Relaxed structures from a DFT study of Cr(CO)6 adsorbed on α-quartz SiO2(0001) with 9.7 geminal silanols per nm²

They can include metastable forms and reference structures, such as a clean host or a free molecule. Learned potentials proposed many of the starting structures, and made any amorphous part.

A slab (C6CrH28O90Si35), relaxed in r2SCAN+rVV10 with the first 56 atoms held:
160
Lattice="12.8783 0 0 -6.4392 11.153 0 0 0 30" pbc="T T F"
O 4.898 0.035 5
H 0.004 0.703 5.009
O 0.299 1.628 5
H 8.283 2.296 5.009
O 8.578 3.221 5
H 3.683 3.89 5.009
O 3.978 4.815 5
H -0.916 5.483 5.009
O -0.621 6.408 5
H 7.363 7.076 5.009
O 7.658 8.001 5
H 2.764 8.669 5.009
O 3.058 9.595 5
H -1.836 10.263 5.009
H 6.634 0.006 5.192
H 2.035 1.599 5.192
H 10.314 3.192 5.192
H 5.714 4.786 5.192
H 1.115 6.379 5.192
H -3.485 7.972 5.192
H 4.794 9.565 5.192
O 7.541 0.274 5.441
O 2.942 1.867 5.441
O -1.658 3.46 5.441
O 6.621 5.053 5.441
O 2.022 6.647 5.441
O -2.578 8.24 5.441
O 5.701 9.833 5.441
Si 4.106 0.968 6.098
Si -0.493 2.562 6.098
Si 7.786 4.155 6.098
Si 3.187 5.748 6.098
Si -1.413 7.341 6.098
Si 6.866 8.935 6.098
Si 2.267 10.528 6.098
O 9.677 0.513 6.697
O 5.077 2.107 6.697
O 0.478 3.7 6.697
O 8.757 5.293 6.697
O 4.157 6.887 6.697
O -0.442 8.48 6.697
O -5.042 10.073 6.697
O -0.869 1.538 7.291
O 7.41 3.131 7.291
O 2.81 4.724 7.291
O -1.789 6.317 7.291
O 6.49 7.911 7.291
O 1.891 9.504 7.291
O -2.709 11.097 7.291
Si 10.744 0.739 7.89
Si 6.144 2.333 7.89
Si 1.545 3.926 7.89
Si -3.054 5.519 7.89
Si 5.224 7.113 7.89
Si 0.625 8.706 7.89
Si -3.974 10.299 7.89
O 6.618 0.914 8.487
O 2.02 2.507 8.485
O 10.292 4.096 8.481
O 5.699 5.694 8.486
O 1.096 7.284 8.481
O -3.503 8.879 8.488
O 4.778 10.473 8.488
O 10.06 1.572 9.093
O 5.466 3.169 9.095
O 0.866 4.762 9.095
O 9.148 6.353 9.097
O 4.544 7.948 9.095
O -0.05 9.541 9.097
O -4.654 11.134 9.094
Si 1.747 1.475 9.698
Si 10.016 3.066 9.694
Si 5.428 4.663 9.7
Si 0.828 6.257 9.698
Si -3.772 7.847 9.701
Si 4.506 9.441 9.701
Si -0.089 11.035 9.701
O 4.895 0.089 10.372
O 0.293 1.687 10.368
O 8.565 3.274 10.37
O 3.977 4.875 10.376
O -0.622 6.468 10.378
O 7.653 8.049 10.376
O 3.056 9.65 10.381
O 7.491 0.118 10.823
O 2.888 1.708 10.82
O -1.721 3.305 10.813
O 6.569 4.9 10.822
O 1.974 6.501 10.812
O -2.631 8.084 10.822
O 5.65 9.674 10.82
Si 4.186 1.024 11.485
Si -0.419 2.63 11.473
Si 7.866 4.213 11.486
Si 3.269 5.82 11.482
Si -1.332 7.406 11.489
Si 6.947 8.991 11.486
Si 2.349 10.589 11.492
O 9.858 0.53 11.999
O 5.256 2.118 11.992
O 0.642 3.74 11.963
O 8.943 5.301 11.992
O 4.336 6.911 11.995
O -0.269 8.505 12
O -4.86 10.084 11.988
O 3.738 0.189 12.793
O -0.857 1.802 12.789
O 7.416 3.383 12.798
O 2.809 4.99 12.79
O -1.78 6.573 12.799
O 6.5 8.165 12.802
O 1.897 9.758 12.803
Si 10.776 0.897 13.287
Si 6.167 2.478 13.285
Si 1.561 4.074 13.255
Si -3.026 5.662 13.286
Si 5.248 7.264 13.291
Si 0.646 8.857 13.293
Si -3.952 10.442 13.284
O 2.31 2.8 13.919
O 6.912 1.236 14.005
O -2.278 4.418 14.001
O 5.986 6.01 13.998
O 1.384 7.6 13.998
O -3.225 9.197 14.013
O 5.084 10.801 13.995
H 1.896 1.924 14.069
H 6.495 0.378 14.218
H 4.275 3.2 14.213
H 10.197 3.548 14.196
H 5.564 5.152 14.202
H 0.973 6.737 14.194
H -3.631 8.324 14.188
H 4.674 9.934 14.186
H 0.596 0.016 14.253
O 1.554 0.201 14.276
H 8.895 1.598 14.28
O 9.849 1.792 14.295
O 5.23 3.373 14.287
H -0.312 4.736 14.285
O 0.643 4.934 14.301
H 7.97 6.36 14.283
O 8.923 6.557 14.292
H 3.382 7.959 14.316
O 4.332 8.168 14.299
H -1.222 9.57 14.317
O -0.267 9.755 14.31
O 4.059 0.857 15.961
O -0.079 2.272 15.973
O 3.243 5.051 16.081
C 3.411 1.53 16.62
C 0.851 2.417 16.623
C 2.906 4.151 16.702
Cr 2.367 2.656 17.732
C 1.83 1.146 18.745
C 1.339 3.792 18.85
C 3.862 2.898 18.873
O 1.503 0.234 19.349
O 0.719 4.477 19.519
O 4.76 3.044 19.562

A slab (C6CrH28O90Si35), relaxed in r2SCAN+rVV10 with the first 56 atoms held:
160
Lattice="12.8783 0 0 -6.4392 11.153 0 0 0 30" pbc="T T F"
O 4.898 0.035 5
H 0.004 0.703 5.009
O 0.299 1.628 5
H 8.283 2.296 5.009
O 8.578 3.221 5
H 3.683 3.89 5.009
O 3.978 4.815 5
H -0.916 5.483 5.009
O -0.621 6.408 5
H 7.363 7.076 5.009
O 7.658 8.001 5
H 2.764 8.669 5.009
O 3.058 9.595 5
H -1.836 10.263 5.009
H 6.634 0.006 5.192
H 2.035 1.599 5.192
H 10.314 3.192 5.192
H 5.714 4.786 5.192
H 1.115 6.379 5.192
H -3.485 7.972 5.192
H 4.794 9.565 5.192
O 7.541 0.274 5.441
O 2.942 1.867 5.441
O -1.658 3.46 5.441
O 6.621 5.053 5.441
O 2.022 6.647 5.441
O -2.578 8.24 5.441
O 5.701 9.833 5.441
Si 4.106 0.968 6.098
Si -0.493 2.562 6.098
Si 7.786 4.155 6.098
Si 3.187 5.748 6.098
Si -1.413 7.341 6.098
Si 6.866 8.935 6.098
Si 2.267 10.528 6.098
O 9.677 0.513 6.697
O 5.077 2.107 6.697
O 0.478 3.7 6.697
O 8.757 5.293 6.697
O 4.157 6.887 6.697
O -0.442 8.48 6.697
O -5.042 10.073 6.697
O -0.869 1.538 7.291
O 7.41 3.131 7.291
O 2.81 4.724 7.291
O -1.789 6.317 7.291
O 6.49 7.911 7.291
O 1.891 9.504 7.291
O -2.709 11.097 7.291
Si 10.744 0.739 7.89
Si 6.144 2.333 7.89
Si 1.545 3.926 7.89
Si -3.054 5.519 7.89
Si 5.224 7.113 7.89
Si 0.625 8.706 7.89
Si -3.974 10.299 7.89
O 6.62 0.914 8.484
O 2.015 2.504 8.48
O 10.296 4.099 8.487
O 5.697 5.694 8.487
O 1.099 7.287 8.488
O -3.5 8.879 8.484
O 4.776 10.47 8.481
O 10.068 1.574 9.097
O 5.466 3.168 9.096
O 0.871 4.76 9.098
O 9.145 6.354 9.095
O 4.541 7.946 9.093
O -0.053 9.543 9.095
O -4.652 11.135 9.095
Si 1.748 1.477 9.698
Si 10.028 3.068 9.702
Si 5.428 4.662 9.701
Si 0.832 6.255 9.702
Si -3.771 7.848 9.698
Si 4.499 9.44 9.694
Si -0.09 11.037 9.699
O 4.897 0.098 10.373
O 0.299 1.688 10.378
O 8.576 3.274 10.379
O 3.977 4.871 10.38
O -0.623 6.459 10.373
O 7.654 8.059 10.372
O 3.047 9.65 10.368
O 7.489 0.122 10.821
O 2.894 1.723 10.811
O -1.708 3.305 10.822
O 6.571 4.896 10.82
O 1.973 6.491 10.823
O -2.627 8.083 10.817
O 5.638 9.676 10.816
Si 4.189 1.041 11.48
Si -0.41 2.626 11.49
Si 7.868 4.215 11.489
Si 3.271 5.809 11.492
Si -1.331 7.398 11.483
Si 6.941 9.002 11.476
Si 2.348 10.59 11.484
O 9.862 0.526 11.991
O 5.257 2.131 11.997
O 0.654 3.723 12.001
O 8.935 5.311 11.995
O 4.341 6.903 12
O -0.258 8.489 11.989
O -4.879 10.114 11.967
O 3.73 0.208 12.786
O -0.859 1.793 12.8
O 7.42 3.386 12.803
O 2.82 4.977 12.803
O -1.781 6.566 12.792
O 6.504 8.174 12.794
O 1.902 9.758 12.795
Si 10.773 0.884 13.285
Si 6.169 2.485 13.292
Si 1.568 4.077 13.294
Si -3.03 5.667 13.288
Si 5.257 7.268 13.289
Si 0.655 8.849 13.28
Si -3.956 10.448 13.256
O -3.205 9.175 13.921
O 6.91 1.231 13.998
O 2.306 2.823 14.003
O -2.302 4.419 14.012
O 6.004 6.02 13.998
O 1.402 7.609 14.001
O 5.078 10.791 13.999
H -3.62 8.302 14.083
H 6.486 0.375 14.203
H 1.897 1.959 14.197
H 10.17 3.547 14.188
H 5.595 5.152 14.189
H 0.983 6.751 14.214
H -1.24 9.574 14.193
H 4.673 9.921 14.193
O 1.569 0.157 14.305
H 8.891 1.583 14.283
O 9.845 1.78 14.292
H 4.305 3.177 14.321
O 5.254 3.389 14.301
H -0.299 4.797 14.315
O 0.656 4.98 14.307
H 7.966 6.392 14.274
O 8.923 6.579 14.288
H 3.377 7.969 14.281
O 4.331 8.164 14.296
O -0.285 9.743 14.281
H -5.825 11.112 14.293
O 4.27 0.35 15.948
O -1.355 7.218 15.882
O 7.458 8.667 16.171
C -1.923 7.943 16.56
C -2.426 10.601 16.603
C -4.451 8.841 16.751
Cr -2.843 9.128 17.716
C -1.226 9.414 18.662
C -3.258 7.667 18.852
C -3.749 10.308 18.892
O -0.247 9.585 19.223
O -3.501 6.785 19.534
O -4.289 11.025 19.598

A slab (C6CrH28O90Si35), relaxed in r2SCAN+rVV10 with the first 56 atoms held:
160
Lattice="12.8783 0 0 -6.4392 11.153 0 0 0 30" pbc="T T F"
O 4.898 0.035 5
H 0.004 0.703 5.009
O 0.299 1.628 5
H 8.283 2.296 5.009
O 8.578 3.221 5
H 3.683 3.89 5.009
O 3.978 4.815 5
H -0.916 5.483 5.009
O -0.621 6.408 5
H 7.363 7.076 5.009
O 7.658 8.001 5
H 2.764 8.669 5.009
O 3.058 9.595 5
H -1.836 10.263 5.009
H 6.634 0.006 5.192
H 2.035 1.599 5.192
H 10.314 3.192 5.192
H 5.714 4.786 5.192
H 1.115 6.379 5.192
H -3.485 7.972 5.192
H 4.794 9.565 5.192
O 7.541 0.274 5.441
O 2.942 1.867 5.441
O -1.658 3.46 5.441
O 6.621 5.053 5.441
O 2.022 6.647 5.441
O -2.578 8.24 5.441
O 5.701 9.833 5.441
Si 4.106 0.968 6.098
Si -0.493 2.562 6.098
Si 7.786 4.155 6.098
Si 3.187 5.748 6.098
Si -1.413 7.341 6.098
Si 6.866 8.935 6.098
Si 2.267 10.528 6.098
O 9.677 0.513 6.697
O 5.077 2.107 6.697
O 0.478 3.7 6.697
O 8.757 5.293 6.697
O 4.157 6.887 6.697
O -0.442 8.48 6.697
O -5.042 10.073 6.697
O -0.869 1.538 7.291
O 7.41 3.131 7.291
O 2.81 4.724 7.291
O -1.789 6.317 7.291
O 6.49 7.911 7.291
O 1.891 9.504 7.291
O -2.709 11.097 7.291
Si 10.744 0.739 7.89
Si 6.144 2.333 7.89
Si 1.545 3.926 7.89
Si -3.054 5.519 7.89
Si 5.224 7.113 7.89
Si 0.625 8.706 7.89
Si -3.974 10.299 7.89
O 6.619 0.914 8.487
O 2.019 2.507 8.486
O 10.295 4.097 8.481
O 5.7 5.694 8.485
O 1.096 7.284 8.48
O -3.503 8.879 8.487
O 4.778 10.473 8.488
O 10.061 1.572 9.093
O 5.467 3.17 9.095
O 0.867 4.762 9.095
O 9.148 6.353 9.097
O 4.546 7.948 9.096
O -0.049 9.54 9.098
O -4.653 11.134 9.095
Si 1.748 1.475 9.699
Si 10.018 3.066 9.694
Si 5.43 4.664 9.699
Si 0.829 6.257 9.698
Si -3.77 7.848 9.701
Si 4.508 9.442 9.702
Si -0.088 11.035 9.701
O 4.896 0.087 10.372
O 0.295 1.686 10.372
O 8.566 3.276 10.368
O 3.978 4.877 10.375
O -0.62 6.469 10.38
O 7.656 8.053 10.379
O 3.058 9.651 10.381
O 7.493 0.118 10.822
O 2.891 1.709 10.819
O -1.72 3.303 10.815
O 6.57 4.901 10.821
O 1.976 6.503 10.81
O -2.628 8.086 10.821
O 5.653 9.676 10.82
Si 4.189 1.024 11.483
Si -0.418 2.629 11.476
Si 7.868 4.216 11.484
Si 3.27 5.821 11.481
Si -1.33 7.407 11.49
Si 6.949 8.994 11.488
Si 2.351 10.59 11.493
O 9.86 0.531 11.999
O 5.261 2.117 11.989
O 0.642 3.741 11.966
O 8.944 5.304 11.99
O 4.338 6.912 11.996
O -0.267 8.506 12.001
O -4.861 10.089 11.993
O 3.74 0.191 12.792
O -0.856 1.803 12.794
O 7.421 3.384 12.795
O 2.81 4.99 12.788
O -1.779 6.575 12.8
O 6.5 8.168 12.803
O 1.899 9.76 12.804
Si 10.776 0.896 13.289
Si 6.172 2.478 13.281
Si 1.563 4.076 13.257
Si -3.026 5.665 13.285
Si 5.25 7.265 13.291
Si 0.648 8.858 13.294
Si -3.949 10.447 13.287
O 2.313 2.804 13.923
O 6.916 1.239 14.005
O -2.28 4.419 14
O 5.992 6.011 13.995
O 1.386 7.602 14
O -3.224 9.199 14.014
O 5.084 10.801 13.998
H 1.899 1.929 14.081
H 6.498 0.381 14.219
H 4.277 3.206 14.195
H 10.195 3.55 14.195
H 5.569 5.154 14.198
H 0.975 6.739 14.195
H -3.63 8.327 14.188
H 4.674 9.934 14.189
H 0.606 0.021 14.269
O 1.563 0.207 14.284
H 8.897 1.598 14.285
O 9.851 1.792 14.297
O 5.232 3.376 14.279
H -0.309 4.739 14.291
O 0.646 4.937 14.303
H 7.969 6.363 14.28
O 8.923 6.559 14.291
H 3.385 7.955 14.322
O 4.334 8.168 14.301
H -1.219 9.573 14.318
O -0.264 9.758 14.31
O 4.144 0.876 15.911
O 3.323 5.148 15.963
O 0.074 2.315 16.151
C 3.567 1.597 16.586
C 3.059 4.25 16.621
C 1.037 2.491 16.743
Cr 2.629 2.779 17.731
C 4.229 3.071 18.705
C 2.195 1.317 18.858
C 1.697 3.949 18.896
O 5.197 3.249 19.284
O 1.934 0.438 19.538
O 1.137 4.654 19.597

A slab (C6CrH28O90Si35), relaxed in r2SCAN+rVV10 with the first 56 atoms held:
160
Lattice="12.8783 0 0 -6.4392 11.153 0 0 0 30" pbc="T T F"
O 4.898 0.035 5
H 0.004 0.703 5.009
O 0.299 1.628 5
H 8.283 2.296 5.009
O 8.578 3.221 5
H 3.683 3.89 5.009
O 3.978 4.815 5
H -0.916 5.483 5.009
O -0.621 6.408 5
H 7.363 7.076 5.009
O 7.658 8.001 5
H 2.764 8.669 5.009
O 3.058 9.595 5
H -1.836 10.263 5.009
H 6.634 0.006 5.192
H 2.035 1.599 5.192
H 10.314 3.192 5.192
H 5.714 4.786 5.192
H 1.115 6.379 5.192
H -3.485 7.972 5.192
H 4.794 9.565 5.192
O 7.541 0.274 5.441
O 2.942 1.867 5.441
O -1.658 3.46 5.441
O 6.621 5.053 5.441
O 2.022 6.647 5.441
O -2.578 8.24 5.441
O 5.701 9.833 5.441
Si 4.106 0.968 6.098
Si -0.493 2.562 6.098
Si 7.786 4.155 6.098
Si 3.187 5.748 6.098
Si -1.413 7.341 6.098
Si 6.866 8.935 6.098
Si 2.267 10.528 6.098
O 9.677 0.513 6.697
O 5.077 2.107 6.697
O 0.478 3.7 6.697
O 8.757 5.293 6.697
O 4.157 6.887 6.697
O -0.442 8.48 6.697
O -5.042 10.073 6.697
O -0.869 1.538 7.291
O 7.41 3.131 7.291
O 2.81 4.724 7.291
O -1.789 6.317 7.291
O 6.49 7.911 7.291
O 1.891 9.504 7.291
O -2.709 11.097 7.291
Si 10.744 0.739 7.89
Si 6.144 2.333 7.89
Si 1.545 3.926 7.89
Si -3.054 5.519 7.89
Si 5.224 7.113 7.89
Si 0.625 8.706 7.89
Si -3.974 10.299 7.89
O 6.616 0.913 8.486
O 2.015 2.506 8.488
O 10.294 4.098 8.484
O 5.702 5.694 8.481
O 1.097 7.286 8.485
O -3.503 8.877 8.481
O 4.776 10.473 8.488
O 10.062 1.573 9.094
O 5.469 3.169 9.096
O 0.866 4.763 9.094
O 9.148 6.354 9.097
O 4.546 7.947 9.097
O -0.053 9.542 9.096
O -4.649 11.129 9.097
Si 1.744 1.47 9.697
Si 10.024 3.067 9.698
Si 5.434 4.664 9.697
Si 0.829 6.256 9.7
Si -3.77 7.85 9.699
Si 4.509 9.442 9.703
Si -0.091 11.036 9.702
O 4.897 0.095 10.381
O 0.28 1.656 10.357
O 8.575 3.277 10.381
O 3.981 4.877 10.368
O -0.62 6.465 10.383
O 7.66 8.059 10.383
O 3.059 9.651 10.384
O 7.492 0.12 10.819
O 2.881 1.708 10.822
O -1.707 3.301 10.813
O 6.575 4.903 10.816
O 1.975 6.495 10.817
O -2.624 8.092 10.813
O 5.653 9.678 10.82
Si 4.184 1.034 11.489
Si -0.411 2.607 11.466
Si 7.868 4.219 11.49
Si 3.275 5.815 11.48
Si -1.329 7.413 11.486
Si 6.95 9 11.491
Si 2.351 10.595 11.491
O 0.689 3.685 11.939
O 9.858 0.539 11.995
O 5.244 2.138 11.995
O 8.94 5.309 11.998
O 4.34 6.908 11.994
O -0.261 8.508 11.993
O -4.863 10.097 12
O 3.736 0.208 12.804
O -0.857 1.8 12.793
O 7.41 3.394 12.801
O 2.824 4.973 12.783
O -1.788 6.589 12.799
O 6.497 8.173 12.804
O 1.897 9.772 12.806
Si 1.562 4.077 13.246
Si 10.769 0.903 13.288
Si 6.158 2.491 13.289
Si -3.033 5.682 13.292
Si 5.247 7.268 13.291
Si 0.647 8.866 13.289
Si -3.954 10.459 13.294
O 6.9 1.241 13.997
O 2.268 2.857 14.038
O -2.276 4.439 14.005
O 5.99 6.02 14.003
O 1.378 7.611 14.003
O -3.217 9.212 14.014
O 5.061 10.807 14.01
H -0.371 4.812 14.117
H 0.96 6.733 14.121
H 6.492 0.372 14.186
H 1.866 1.979 14.198
H 10.207 3.56 14.18
O 0.585 5.006 14.176
H 5.572 5.162 14.215
H -3.623 8.344 14.205
H 4.65 9.938 14.19
H 0.612 0.023 14.308
O 1.566 0.217 14.297
H 8.891 1.624 14.274
O 9.845 1.817 14.283
H 4.285 3.21 14.3
O 5.241 3.39 14.303
H 7.959 6.375 14.283
O 8.914 6.569 14.299
H 3.372 7.957 14.302
O 4.322 8.17 14.294
H -1.223 9.552 14.319
O -0.273 9.768 14.297
O -0.247 2.595 16.082
O 2.997 5.408 16.076
O -1.038 6.793 16.109
C 2.09 5.22 16.747
C 0.068 3.467 16.752
C -0.43 6.089 16.774
Cr 0.586 4.915 17.857
C 1.613 3.731 18.926
C -0.927 4.617 18.961
C 1.104 6.37 18.958
O 2.233 3.016 19.565
O -1.839 4.439 19.624
O 1.415 7.247 19.619
